Relaxed structures: PtPb4

The cell and atoms relaxed within their starting symmetry. The learned potential PET-MAD chose the sites of any additives.

The crystal (PtPb4), relaxed in r2SCAN:
{"group": "P4/nbm", "origin": 2, "cell": {"a": 6.735, "c": 6.09}, "sites": [["Pb", "8m", 0.0752, 0.5752, 0.2512], ["Pt", "2a", 0.25, 0.25, 0]]}
